Relaxed structures from a DFT study of CH3CC adsorbed on W(110)

They can include metastable forms and reference structures, such as a clean host or a free molecule. Learned potentials proposed many of the starting structures, and made any amorphous part.

A slab (C3H3W64), relaxed in rev-vdW-DF2 with the first 32 atoms held:
70
Lattice="10.9878 0 0 -3.6626 10.3594 0 0 0 22.5" pbc="T T F"
W 0 0 6
W 2.747 0 6
W 5.494 0 6
W 8.241 0 6
W -0.916 2.59 6
W 1.831 2.59 6
W 4.578 2.59 6
W 7.325 2.59 6
W -1.831 5.18 6
W 0.916 5.18 6
W 3.663 5.18 6
W 6.41 5.18 6
W -2.747 7.769 6
W 0 7.769 6
W 2.747 7.769 6
W 5.494 7.769 6
W 0.916 1.295 8.243
W 3.663 1.295 8.243
W 6.41 1.295 8.243
W 9.156 1.295 8.243
W 0 3.885 8.243
W 2.747 3.885 8.243
W 5.494 3.885 8.243
W 8.241 3.885 8.243
W -0.916 6.475 8.243
W 1.831 6.475 8.243
W 4.578 6.475 8.243
W 7.325 6.475 8.243
W -1.831 9.064 8.243
W 0.916 9.064 8.243
W 3.663 9.064 8.243
W 6.41 9.064 8.243
W 0.001 -0.001 10.495
W 5.493 0.001 10.484
W 8.238 0.003 10.489
W 1.821 2.572 10.463
W 4.57 2.594 10.502
W 7.322 2.592 10.486
W 10.069 2.591 10.489
W -1.832 5.181 10.484
W 0.918 5.174 10.5
W 3.662 5.18 10.496
W 6.404 5.186 10.502
W -2.743 7.768 10.491
W 0.005 7.766 10.491
W 2.753 7.77 10.5
W 5.507 7.785 10.463
W -0.912 10.357 10.491
W 0.924 1.306 12.645
W -0.014 3.888 12.644
W 3.655 9.077 12.644
W 6.402 9.053 12.645
W 3.674 1.271 12.658
W 6.405 1.296 12.653
W 9.16 1.292 12.653
W 2.738 3.856 12.685
W 5.515 3.87 12.71
W 8.239 3.889 12.653
W -0.926 6.475 12.664
W 4.603 6.494 12.684
W 7.352 6.472 12.658
W -1.839 9.07 12.661
W 0.912 9.075 12.664
W 1.778 6.512 12.751
C 3.081 5.592 13.973
C 4.214 4.792 14.234
H 5.6 3.8 15.603
C 4.707 4.447 15.628
H 3.918 3.917 16.184
H 4.97 5.369 16.17

A slab (C3H3W64), relaxed in rev-vdW-DF2 with the first 32 atoms held:
70
Lattice="10.9878 0 0 -3.6626 10.3594 0 0 0 22.5" pbc="T T F"
W 0 0 6
W 2.747 0 6
W 5.494 0 6
W 8.241 0 6
W -0.916 2.59 6
W 1.831 2.59 6
W 4.578 2.59 6
W 7.325 2.59 6
W -1.831 5.18 6
W 0.916 5.18 6
W 3.663 5.18 6
W 6.41 5.18 6
W -2.747 7.769 6
W 0 7.769 6
W 2.747 7.769 6
W 5.494 7.769 6
W 0.916 1.295 8.243
W 3.663 1.295 8.243
W 6.41 1.295 8.243
W 9.156 1.295 8.243
W 0 3.885 8.243
W 2.747 3.885 8.243
W 5.494 3.885 8.243
W 8.241 3.885 8.243
W -0.916 6.475 8.243
W 1.831 6.475 8.243
W 4.578 6.475 8.243
W 7.325 6.475 8.243
W -1.831 9.064 8.243
W 0.916 9.064 8.243
W 3.663 9.064 8.243
W 6.41 9.064 8.243
W 5.487 -0.001 10.496
W 10.976 0.003 10.502
W 1.835 2.587 10.484
W 4.579 2.591 10.483
W 7.325 2.573 10.488
W 10.066 2.588 10.488
W -1.825 5.179 10.502
W 0.929 5.183 10.474
W 3.666 5.179 10.486
W 6.409 5.182 10.485
W -2.747 7.771 10.491
W -0.007 7.766 10.503
W 2.744 7.769 10.494
W 5.494 7.771 10.487
W 4.573 10.342 10.465
W -0.918 10.357 10.492
W 6.401 1.306 12.64
W 1.844 6.471 12.648
W 3.674 9.088 12.645
W 0.966 1.271 12.66
W 3.657 1.295 12.66
W 9.177 1.344 12.746
W 0.063 3.88 12.679
W 2.749 3.885 12.655
W 5.493 3.901 12.656
W 8.163 3.961 12.687
W -0.934 6.449 12.695
W 4.576 6.483 12.658
W 7.29 6.518 12.664
W -1.833 9.048 12.663
W 0.912 9.051 12.659
W 6.414 9.084 12.667
C 9.55 2.861 14.037
C -1.309 4.201 14.371
H -1.305 6 15.588
C -1.323 4.903 15.698
H -0.437 4.611 16.284
H 8.762 4.636 16.271
